Relaxed structures from a DFT study of B on C's site next to interstitial O in SiC (P63mc)

They can include metastable forms and reference structures, such as a clean host or a free molecule. Learned potentials proposed many of the starting structures, and made any amorphous part.

A periodic cell (BC199OSi200, charge +1), relaxed in DD-r2SCAN (15.1% exact exchange):
401
Lattice="15.3472 0 0 -7.6736 13.2911 0 0 0 20.0951" pbc="T T T"
Si 0 0.008 -0.001
Si 3.071 0.006 0
Si 6.139 0.003 0.006
Si 9.206 0.006 0
Si 12.277 0.008 -0.001
Si -1.535 2.662 0
Si 1.53 2.661 0.003
Si 4.588 2.666 0.023
Si 7.69 2.666 0.023
Si 10.747 2.661 0.003
O 6.139 6.024 1.368
C 0 0.003 1.885
C 12.277 0.003 1.885
C 4.561 2.559 1.901
C 7.717 2.559 1.901
C -1.535 2.658 1.885
C 1.53 2.653 1.89
C 10.747 2.653 1.89
C -3.06 5.317 1.881
C -0.01 5.317 1.881
C 3.047 5.313 1.884
C 9.23 5.313 1.884
C -1.535 7.972 1.881
C 1.535 7.972 1.88
C 10.742 7.972 1.88
C 4.558 8.051 1.861
C 7.719 8.051 1.861
C -6.125 10.649 1.877
C -3.069 10.624 1.882
C -0.001 10.624 1.882
C 3.055 10.649 1.877
C 6.139 10.649 1.88
C -4.615 13.262 1.884
C -1.535 13.27 1.89
C 1.545 13.262 1.884
B 6.139 4.887 2.145
Si 3.036 1.714 2.525
Si 6.139 1.734 2.535
Si 9.241 1.714 2.525
Si -0.006 1.771 2.516
Si 12.283 1.771 2.516
Si -1.535 4.428 2.514
Si 1.506 4.429 2.514
Si 10.771 4.429 2.514
Si -3.067 7.087 2.512
Si -0.003 7.087 2.512
Si 3.063 7.087 2.518
Si 9.214 7.087 2.518
Si 6.139 7.373 2.463
Si -4.602 9.745 2.512
Si -1.535 9.741 2.512
Si 1.532 9.745 2.512
Si 4.579 9.801 2.509
Si 7.698 9.802 2.509
Si -6.142 12.402 2.515
Si -3.073 12.389 2.517
Si 0.003 12.389 2.517
Si 3.072 12.402 2.515
Si 6.139 12.417 2.513
Si 4.415 4.268 2.625
Si 7.862 4.267 2.625
C 6.139 7.05 4.315
C 3.057 1.748 4.414
C 9.22 1.748 4.414
C -0.003 1.765 4.405
C 6.139 1.761 4.423
C 12.281 1.765 4.405
C -1.535 4.425 4.404
C 1.526 4.422 4.406
C 10.752 4.422 4.406
C -3.069 7.082 4.402
C -0.001 7.082 4.402
C 3.066 7.072 4.403
C 9.211 7.072 4.403
C -4.606 9.739 4.402
C -1.535 9.74 4.403
C 1.536 9.739 4.402
C 4.605 9.739 4.397
C 7.672 9.739 4.397
C -6.144 12.393 4.405
C -3.072 12.395 4.407
C 0.002 12.395 4.407
C 3.074 12.393 4.405
C 6.139 12.399 4.402
C 4.558 4.384 4.485
C 7.72 4.384 4.485
Si 1.528 2.647 5.032
Si 10.749 2.647 5.032
Si 13.812 2.653 5.028
Si -3.064 5.311 5.029
Si -0.006 5.311 5.029
Si 6.139 5.274 5.011
Si -4.6 7.968 5.025
Si -1.535 7.969 5.025
Si 1.53 7.968 5.025
Si 4.595 7.96 5.006
Si 7.682 7.96 5.006
Si -3.07 10.623 5.027
Si 0 10.623 5.027
Si 3.069 10.625 5.028
Si 6.139 10.629 5.024
Si 9.209 10.625 5.028
Si -4.61 13.272 5.035
Si -1.535 13.274 5.035
Si 1.54 13.272 5.035
Si 4.605 13.285 5.027
Si 7.672 13.285 5.027
Si 4.589 2.615 5.065
Si 7.688 2.615 5.065
Si 3.043 5.305 5.059
Si 9.234 5.305 5.06
C 4.601 2.637 6.934
C 7.676 2.637 6.934
C 1.533 2.652 6.913
C 10.744 2.652 6.913
C 13.812 2.653 6.911
C -0.002 5.311 6.911
C 3.059 5.312 6.929
C 6.139 5.309 6.895
C 9.218 5.312 6.929
C 12.279 5.311 6.911
C -1.535 7.968 6.908
C 1.534 7.967 6.907
C 4.611 7.961 6.889
C 7.666 7.961 6.889
C 10.743 7.967 6.907
C -3.07 10.625 6.91
C 0 10.625 6.91
C 3.071 10.624 6.908
C 6.139 10.627 6.904
C 9.206 10.624 6.908
C -4.606 13.279 6.916
C -1.535 13.279 6.917
C 1.536 13.279 6.916
C 4.604 13.285 6.909
C 7.673 13.285 6.909
Si 1.534 0.878 7.541
Si 10.744 0.878 7.541
Si 13.812 0.881 7.539
Si -0.002 3.539 7.541
Si 3.065 3.534 7.549
Si 6.139 3.532 7.543
Si 9.212 3.534 7.549
Si 12.279 3.539 7.541
Si -1.535 6.198 7.54
Si 1.528 6.199 7.548
Si 4.604 6.194 7.535
Si 7.673 6.194 7.535
Si 10.749 6.199 7.548
Si -3.069 8.855 7.538
Si -0.001 8.855 7.538
Si 3.071 8.852 7.53
Si 6.139 8.854 7.528
Si 9.206 8.852 7.53
Si -4.605 11.509 7.541
Si -1.535 11.508 7.542
Si 1.535 11.509 7.541
Si 4.604 11.514 7.536
Si 7.673 11.514 7.536
Si 4.603 0.868 7.554
Si 7.674 0.868 7.554
C 1.535 0.882 9.429
C 4.604 0.878 9.438
C 7.673 0.878 9.438
C 10.742 0.882 9.429
C 13.812 0.883 9.427
C 0 3.542 9.429
C 3.068 3.54 9.434
C 6.139 3.541 9.43
C 9.209 3.54 9.434
C 12.278 3.542 9.429
C -1.535 6.2 9.428
C 1.532 6.201 9.432
C 4.605 6.199 9.423
C 7.672 6.199 9.423
C 10.745 6.201 9.432
C -3.07 8.858 9.426
C 0 8.858 9.426
C 3.072 8.855 9.42
C 6.139 8.857 9.418
C 9.206 8.855 9.42
C -4.605 11.514 9.429
C -1.535 11.514 9.43
C 1.535 11.514 9.429
C 4.604 11.516 9.424
C 7.673 11.516 9.424
Si 13.812 2.656 10.049
Si -3.068 5.314 10.05
Si -0.002 5.314 10.05
Si 3.068 5.314 10.048
Si 6.139 5.314 10.047
Si 9.209 5.314 10.048
Si -4.604 7.973 10.047
Si -1.535 7.972 10.048
Si 1.534 7.973 10.047
Si 4.605 7.972 10.043
Si 7.672 7.972 10.043
Si -3.07 10.629 10.049
Si 0 10.629 10.049
Si 3.07 10.629 10.044
Si 6.139 10.631 10.042
Si 9.207 10.629 10.044
Si 4.604 13.289 10.048
Si 7.673 13.289 10.048
Si 1.533 2.654 10.051
Si 4.604 2.653 10.052
Si 7.674 2.653 10.052
Si 10.744 2.654 10.051
Si -4.606 13.286 10.053
Si -1.535 13.284 10.057
Si 1.536 13.286 10.053
C 0 0.001 11.931
C 3.069 0.001 11.936
C 6.139 0 11.938
C 9.208 0.001 11.936
C 12.277 0.001 11.931
C -1.535 2.658 11.933
C 1.535 2.657 11.933
C 4.605 2.659 11.935
C 7.672 2.659 11.935
C 10.743 2.657 11.933
C -3.069 5.317 11.931
C -0.001 5.317 11.931
C 3.069 5.317 11.931
C 6.139 5.318 11.93
C 9.208 5.317 11.931
C -4.604 7.977 11.929
C -1.535 7.976 11.93
C 1.534 7.977 11.929
C 4.604 7.977 11.926
C 7.673 7.977 11.926
C -6.138 10.634 11.928
C -3.069 10.634 11.932
C 0 10.634 11.932
C 3.068 10.634 11.928
C 6.139 10.635 11.924
Si -0.001 1.773 12.56
Si 3.07 1.774 12.562
Si 6.139 1.773 12.563
Si 9.207 1.774 12.562
Si 12.278 1.773 12.56
Si -1.535 4.431 12.559
Si 1.532 4.431 12.556
Si 4.604 4.432 12.557
Si 7.673 4.432 12.557
Si 10.745 4.431 12.556
Si -3.069 7.09 12.557
Si -0.001 7.09 12.557
Si 3.068 7.091 12.553
Si 6.139 7.091 12.552
Si 9.209 7.091 12.553
Si -4.604 9.749 12.557
Si -1.535 9.748 12.559
Si 1.534 9.749 12.557
Si 4.604 9.752 12.551
Si 7.673 9.752 12.551
Si -6.139 12.407 12.558
Si -3.07 12.406 12.563
Si 0 12.406 12.563
Si 3.069 12.407 12.558
Si 6.139 12.407 12.556
C -1.535 4.434 14.449
C 1.531 4.433 14.443
C 4.604 4.436 14.45
C 7.673 4.436 14.45
C 10.747 4.433 14.443
C -3.069 7.092 14.447
C -0.001 7.092 14.447
C 3.068 7.095 14.442
C 6.139 7.097 14.443
C 9.209 7.095 14.442
C -4.604 9.752 14.447
C -1.535 9.751 14.449
C 1.534 9.752 14.447
C 4.603 9.759 14.439
C 7.674 9.759 14.439
C -6.138 12.413 14.448
C 3.068 12.413 14.448
C 6.139 12.413 14.447
C 0 1.777 14.45
C 3.072 1.78 14.455
C 6.139 1.778 14.456
C 9.205 1.78 14.455
C 12.277 1.777 14.45
C -3.069 12.41 14.452
C -0.001 12.41 14.452
Si 4.601 7.99 15.049
Si 7.676 7.99 15.049
Si 0 0.006 15.068
Si 3.071 0.007 15.071
Si 6.139 0.004 15.072
Si 9.206 0.007 15.071
Si 12.277 0.006 15.068
Si -1.535 2.663 15.07
Si 1.534 2.663 15.069
Si 4.607 2.666 15.073
Si 7.671 2.666 15.073
Si 10.743 2.663 15.069
Si -3.068 5.32 15.066
Si -0.002 5.32 15.066
Si 3.061 5.32 15.053
Si 6.139 5.325 15.06
Si 9.216 5.32 15.053
Si -4.602 7.98 15.063
Si -1.535 7.979 15.067
Si 1.532 7.98 15.063
Si -6.137 10.642 15.063
Si -3.069 10.637 15.068
Si -0.001 10.637 15.068
Si 3.067 10.642 15.063
Si 6.139 10.643 15.061
C 3.056 5.32 16.933
C 9.222 5.32 16.933
C -4.601 7.982 16.948
C 1.531 7.982 16.948
C 4.598 8.002 16.929
C 7.679 8.002 16.929
C -6.136 10.648 16.947
C 3.066 10.648 16.947
C 6.139 10.646 16.948
C 0.001 0.009 16.954
C 3.073 0.012 16.956
C 6.139 0.009 16.958
C 9.205 0.012 16.956
C 12.277 0.009 16.954
C -1.535 2.664 16.955
C 1.535 2.666 16.956
C 4.609 2.673 16.969
C 7.668 2.673 16.969
C 10.742 2.666 16.956
C -3.068 5.321 16.952
C -0.002 5.321 16.952
C 6.139 5.339 16.959
C -1.535 7.98 16.952
C -3.068 10.64 16.953
C -0.002 10.64 16.953
Si 4.568 6.235 17.521
Si 7.71 6.235 17.521
Si 1.535 0.894 17.583
Si 4.607 0.894 17.588
Si 7.671 0.894 17.588
Si 10.742 0.894 17.583
Si 13.812 0.893 17.582
Si -0.001 3.55 17.582
Si 3.066 3.553 17.582
Si 6.139 3.561 17.586
Si 9.211 3.553 17.582
Si 12.278 3.55 17.582
Si -1.535 6.208 17.579
Si 1.528 6.21 17.576
Si 10.75 6.21 17.576
Si -3.067 8.868 17.579
Si -0.003 8.868 17.579
Si 3.058 8.88 17.566
Si 6.139 8.876 17.562
Si 9.219 8.88 17.566
Si -4.6 11.53 17.578
Si -1.535 11.525 17.582
Si 1.53 11.53 17.578
Si 4.602 11.53 17.577
Si 7.675 11.53 17.577
C 4.552 6.255 19.396
C 7.725 6.255 19.396
C 1.537 0.893 19.475
C 4.611 0.903 19.479
C 7.666 0.903 19.479
C 10.74 0.893 19.475
C 13.812 0.892 19.474
C 0 3.549 19.474
C 12.278 3.549 19.474
C 3.068 3.553 19.477
C 6.139 3.611 19.546
C 9.209 3.553 19.477
C -1.535 6.207 19.47
C 1.532 6.208 19.471
C 10.745 6.208 19.471
C -3.067 8.866 19.47
C -0.003 8.866 19.47
C 3.051 8.887 19.456
C 6.139 8.876 19.46
C 9.226 8.887 19.456
C -4.596 11.531 19.468
C -1.535 11.526 19.474
C 1.526 11.531 19.468
C 4.601 11.529 19.47
C 7.676 11.529 19.47
Si 6.139 5.459 19.8
Si -3.066 5.32 20.092
Si -0.004 5.32 20.092
Si 3.062 5.32 20.087
Si 9.215 5.32 20.087
Si -4.599 7.981 20.089
Si -1.535 7.978 20.092
Si 1.529 7.981 20.089
Si 4.578 8.023 20.059
Si 7.699 8.023 20.059
Si -3.067 10.637 20.093
Si -0.003 10.637 20.093
Si -6.129 10.653 20.087
Si 3.059 10.653 20.087
Si 6.139 10.651 20.088

A periodic cell (BC199OSi200, charge -1), relaxed in DD-r2SCAN (15.1% exact exchange):
401
Lattice="15.3472 0 0 -7.6736 13.2911 0 0 0 20.0951" pbc="T T T"
Si 12.274 -0.001 0
Si 1.53 2.656 -0.001
Si 13.808 2.658 0.001
Si -0.004 5.316 0
Si -1.536 7.974 0
Si 1.533 7.974 0.001
Si -3.071 10.63 0
Si -0.001 10.632 0.001
Si 3.067 10.632 0
Si 6.135 10.63 0
Si 9.205 10.63 0.001
Si -4.608 13.288 -0.001
Si 7.67 13.289 0.002
C 7.663 2.647 1.867
C 1.525 2.654 1.881
C 4.592 2.652 1.872
C 10.736 2.653 1.875
C 13.805 2.657 1.883
C -3.07 5.318 1.873
C -0.007 5.315 1.883
C 3.059 5.314 1.876
C 6.123 5.313 1.867
C 9.199 5.311 1.879
C -4.604 7.973 1.873
C -1.537 7.974 1.883
C 1.531 7.973 1.884
C 4.599 7.971 1.881
C 7.666 7.972 1.875
C -3.074 10.628 1.883
C -0.004 10.631 1.884
C 3.065 10.631 1.883
C 6.133 10.629 1.882
C 9.203 10.628 1.883
C -4.613 13.285 1.881
C -1.542 13.284 1.876
C 1.529 13.289 1.881
C 4.598 13.288 1.882
C 7.667 13.288 1.884
Si -0.01 1.769 2.514
Si 3.059 1.766 2.508
Si 6.125 1.764 2.502
Si 9.2 1.772 2.51
Si 12.269 1.77 2.513
Si -1.543 4.429 2.514
Si 1.526 4.426 2.508
Si 4.59 4.423 2.502
Si 7.651 4.417 2.495
Si 10.745 4.427 2.502
Si -3.073 7.087 2.51
Si -0.004 7.087 2.514
Si 3.065 7.084 2.511
Si 6.134 7.082 2.51
Si 9.206 7.093 2.502
Si -4.609 9.741 2.514
Si -1.539 9.745 2.514
Si 1.531 9.745 2.514
Si 4.599 9.742 2.513
Si 7.667 9.74 2.513
Si -6.147 12.398 2.514
Si -3.078 12.4 2.508
Si -0.006 12.404 2.511
Si 3.063 12.403 2.513
Si 6.131 12.401 2.513
C -0.016 1.767 4.403
C 3.049 1.761 4.396
C 6.109 1.753 4.383
C 9.195 1.772 4.399
C 12.266 1.769 4.4
C -1.543 4.43 4.404
C 1.52 4.422 4.395
C 4.572 4.415 4.383
C 7.624 4.402 4.361
C 10.757 4.427 4.375
C -3.066 7.091 4.401
C -0.003 7.087 4.404
C 3.063 7.082 4.401
C 6.132 7.078 4.399
C 9.212 7.102 4.375
C -4.608 9.74 4.404
C -1.538 9.746 4.404
C 1.53 9.744 4.404
C 4.598 9.741 4.401
C 7.665 9.739 4.4
C -6.151 12.394 4.403
C -3.084 12.397 4.395
C -0.009 12.403 4.401
C 3.061 12.403 4.402
C 6.129 12.4 4.401
Si 9.199 0.001 5.025
Si 4.582 2.646 5.015
Si 7.639 2.638 5.012
Si 1.519 2.651 5.021
Si 10.731 2.666 5.027
Si 13.796 2.658 5.028
Si -0.006 5.311 5.021
Si 3.05 5.307 5.02
Si 6.104 5.298 5.012
Si 9.181 5.301 4.958
Si 12.27 5.324 5.027
Si -1.535 7.975 5.029
Si 1.532 7.972 5.026
Si 4.6 7.967 5.025
Si 7.674 7.961 5.027
Si 10.745 7.964 5.027
Si -3.077 10.631 5.021
Si -0.004 10.633 5.026
Si 3.065 10.631 5.024
Si 6.133 10.627 5.024
Si 9.2 10.619 5.028
Si -4.619 13.282 5.021
Si -1.553 13.28 5.02
Si 4.596 13.29 5.024
Si 7.662 13.285 5.024
B 8.875 5.124 6.814
C 7.56 2.524 6.879
C 1.514 2.648 6.906
C 4.564 2.635 6.9
C 10.739 2.638 6.908
C 13.792 2.664 6.914
C -3.003 5.339 6.917
C 0.014 5.31 6.904
C 3.015 5.307 6.902
C 5.965 5.286 6.879
C -4.552 8.021 6.917
C -1.519 7.984 6.919
C 1.535 7.975 6.91
C 4.591 7.973 6.908
C 7.653 7.982 6.908
C -3.068 10.649 6.904
C 0 10.634 6.911
C 3.067 10.632 6.908
C 6.129 10.634 6.907
C 9.202 10.613 6.914
C -1.571 13.249 6.902
C -4.623 13.279 6.906
C 1.526 13.281 6.908
C 4.6 13.283 6.907
C 7.662 13.285 6.909
Si 7.628 0.824 7.532
Si 1.522 0.879 7.534
Si 4.585 0.87 7.532
Si 10.743 0.881 7.535
Si 13.802 0.887 7.536
Si 9.087 3.369 7.499
Si -0.012 3.54 7.538
Si 3.046 3.536 7.532
Si 6.099 3.521 7.521
Si -1.473 6.204 7.545
Si 1.525 6.201 7.539
Si 4.527 6.194 7.532
Si 7.461 6.185 7.499
Si -3.037 8.914 7.545
Si 0.012 8.868 7.541
Si 3.069 8.863 7.536
Si 6.134 8.864 7.535
Si -4.614 11.512 7.538
Si -1.542 11.512 7.539
Si 1.536 11.518 7.536
Si 4.602 11.518 7.536
Si 7.669 11.51 7.536
Si 12.252 3.563 7.556
Si 9.211 8.83 7.556
Si 11.095 6.406 7.747
O 9.736 5.62 7.837
C 1.533 0.886 9.427
C 4.602 0.885 9.425
C 7.67 0.88 9.424
C 10.749 0.887 9.426
C 13.812 0.89 9.428
C 0.004 3.547 9.43
C 3.067 3.544 9.425
C 6.136 3.543 9.416
C 9.205 3.515 9.401
C 12.282 3.569 9.447
C -1.474 6.213 9.44
C 1.551 6.206 9.43
C 4.597 6.203 9.424
C 7.646 6.214 9.401
C -3.031 8.909 9.44
C 0.018 8.871 9.432
C 3.076 8.865 9.427
C 6.142 8.865 9.426
C 9.231 8.852 9.447
C -4.6 11.522 9.43
C -1.524 11.532 9.43
C 1.542 11.523 9.427
C 4.608 11.522 9.427
C 7.677 11.518 9.428
C 10.958 6.327 9.616
Si 9.29 5.364 9.859
Si 0 0 10.047
Si 3.069 0.002 10.047
Si 6.142 0.008 10.049
Si 9.21 0.006 10.043
Si 12.278 0.003 10.047
Si 1.536 2.657 10.047
Si 4.607 2.66 10.04
Si 7.68 2.664 10.038
Si 10.735 2.668 10.041
Si 3.078 5.316 10.049
Si 6.147 5.319 10.038
Si 1.547 7.978 10.05
Si 4.61 7.974 10.043
Si 7.678 7.964 10.041
Si 0.009 10.642 10.05
Si 3.075 10.636 10.047
Si 6.141 10.632 10.047
Si -1.535 2.664 10.051
Si -2.979 5.332 10.131
Si 0.032 5.318 10.059
Si -4.546 8.045 10.131
Si -1.512 7.988 10.056
Si -6.134 10.63 10.051
Si -3.052 10.66 10.059
C 0.003 0.002 11.932
C 3.072 0.004 11.934
C 6.143 0.008 11.935
C 9.213 0.005 11.93
C 12.282 0.003 11.933
C -1.526 2.66 11.938
C 1.539 2.659 11.934
C 4.608 2.661 11.928
C 7.677 2.662 11.926
C 10.75 2.663 11.929
C 0.017 5.316 11.944
C 3.078 5.316 11.935
C 6.144 5.318 11.926
C 9.233 5.331 11.864
C -1.523 7.981 11.941
C 1.543 7.977 11.935
C 4.61 7.977 11.93
C 7.681 7.978 11.929
C -6.134 10.64 11.938
C -3.062 10.648 11.944
C 0.006 10.639 11.935
C 3.074 10.636 11.932
C 6.143 10.635 11.933
C -3.026 5.311 11.991
C -4.587 8.016 11.991
Si 7.703 4.448 12.523
Si 10.745 4.444 12.542
Si 9.22 7.084 12.542
Si 0.005 1.772 12.561
Si 3.075 1.776 12.559
Si 6.146 1.782 12.556
Si 9.213 1.781 12.552
Si 12.28 1.778 12.559
Si -1.511 4.424 12.59
Si 1.547 4.43 12.566
Si 4.616 4.432 12.556
Si -3.056 7.097 12.582
Si 0.01 7.09 12.566
Si 3.078 7.09 12.559
Si 6.148 7.089 12.552
Si 4.61 9.748 12.558
Si 7.68 9.747 12.559
Si -4.598 9.772 12.59
Si -1.529 9.755 12.566
Si 1.54 9.75 12.56
Si -6.137 12.41 12.561
Si -3.063 12.416 12.565
Si 0.005 12.412 12.559
Si 3.073 12.41 12.558
Si 6.141 12.407 12.559
C 6.143 1.777 14.448
C 9.212 1.775 14.445
C 4.61 4.432 14.448
C 7.684 4.437 14.431
C 10.747 4.435 14.444
C 6.143 7.091 14.445
C 9.214 7.091 14.444
C 4.607 9.749 14.449
C 3.072 12.407 14.449
C 0.004 1.772 14.453
C 3.073 1.775 14.45
C 12.282 1.775 14.451
C -1.52 4.427 14.472
C 1.542 4.43 14.455
C -3.06 7.094 14.466
C 0.006 7.09 14.456
C 3.074 7.09 14.45
C 1.538 9.749 14.451
C 7.678 9.75 14.451
C -4.6 9.762 14.472
C -1.531 9.752 14.456
C -6.137 12.409 14.453
C -3.066 12.412 14.455
C 0.003 12.409 14.45
C 6.141 12.407 14.451
Si 0.002 0.001 15.072
Si 3.071 0.004 15.072
Si 6.143 0.006 15.07
Si 9.212 0.005 15.067
Si 12.28 0.003 15.07
Si -1.53 2.656 15.078
Si 1.539 2.659 15.072
Si 4.608 2.661 15.068
Si 7.679 2.667 15.059
Si 10.746 2.664 15.065
Si -3.065 5.316 15.071
Si 0.009 5.317 15.08
Si 3.077 5.317 15.07
Si 6.149 5.317 15.059
Si 9.214 5.32 15.062
Si -4.602 7.979 15.071
Si -1.528 7.979 15.078
Si 1.54 7.977 15.072
Si 4.61 7.976 15.067
Si 7.68 7.975 15.065
Si -6.139 10.639 15.078
Si -3.065 10.641 15.08
Si 0.004 10.637 15.072
Si 3.073 10.635 15.07
Si 6.142 10.634 15.07
C 7.675 2.661 16.947
C 6.141 5.317 16.947
C 9.21 5.318 16.95
C -0.001 0 16.957
C 3.069 0.001 16.956
C 6.14 0.001 16.954
C 9.21 0.001 16.952
C 12.278 0 16.955
C -1.534 2.656 16.96
C 1.535 2.658 16.956
C 4.604 2.658 16.952
C 10.744 2.659 16.951
C -3.068 5.317 16.956
C 0.004 5.318 16.961
C 3.071 5.317 16.954
C -4.604 7.977 16.956
C -1.531 7.977 16.959
C 1.537 7.976 16.956
C 4.606 7.976 16.952
C 7.675 7.975 16.951
C -6.141 10.635 16.96
C -3.067 10.636 16.961
C 0.002 10.635 16.956
C 3.071 10.634 16.954
C 6.139 10.634 16.955
Si 1.534 0.886 17.584
Si 4.604 0.886 17.581
Si 7.675 0.888 17.578
Si 10.743 0.887 17.58
Si 13.812 0.885 17.586
Si 0 3.544 17.586
Si 3.069 3.545 17.581
Si 6.14 3.545 17.577
Si 9.209 3.546 17.578
Si 12.277 3.544 17.583
Si -1.533 6.204 17.584
Si 1.537 6.204 17.585
Si 4.606 6.203 17.578
Si 7.675 6.202 17.578
Si 10.743 6.203 17.581
Si -3.068 8.862 17.584
Si 0.003 8.863 17.586
Si 3.071 8.861 17.583
Si 6.14 8.861 17.58
Si 9.208 8.861 17.583
Si -4.604 11.52 17.586
Si -1.533 11.521 17.585
Si 1.536 11.521 17.583
Si 4.604 11.519 17.583
Si 7.672 11.519 17.586
C 1.531 0.884 19.473
C 4.6 0.883 19.47
C 7.671 0.883 19.466
C 10.74 0.884 19.47
C 13.809 0.884 19.475
C -0.004 3.544 19.474
C 3.064 3.543 19.47
C 6.135 3.542 19.465
C 9.205 3.542 19.467
C 12.275 3.543 19.472
C -1.536 6.203 19.471
C 1.532 6.203 19.473
C 4.599 6.202 19.466
C 7.67 6.201 19.467
C 10.74 6.201 19.47
C -3.07 8.86 19.471
C 0 8.861 19.475
C 3.068 8.86 19.473
C 6.136 8.86 19.47
C 9.206 8.859 19.472
C -4.607 11.517 19.474
C -1.536 11.517 19.473
C 1.533 11.518 19.473
C 4.602 11.518 19.473
C 7.67 11.518 19.475
Si 9.205 0 20.093
Si 4.599 2.656 20.088
Si 7.669 2.654 20.086
Si 10.738 2.656 20.091
Si -3.071 5.317 20.091
Si 3.065 5.316 20.09
Si 6.133 5.316 20.086
Si 9.204 5.314 20.093
Si -4.605 7.973 20.091
Si 4.602 7.973 20.093
Si 7.669 7.972 20.091
Si -1.538 13.288 20.09
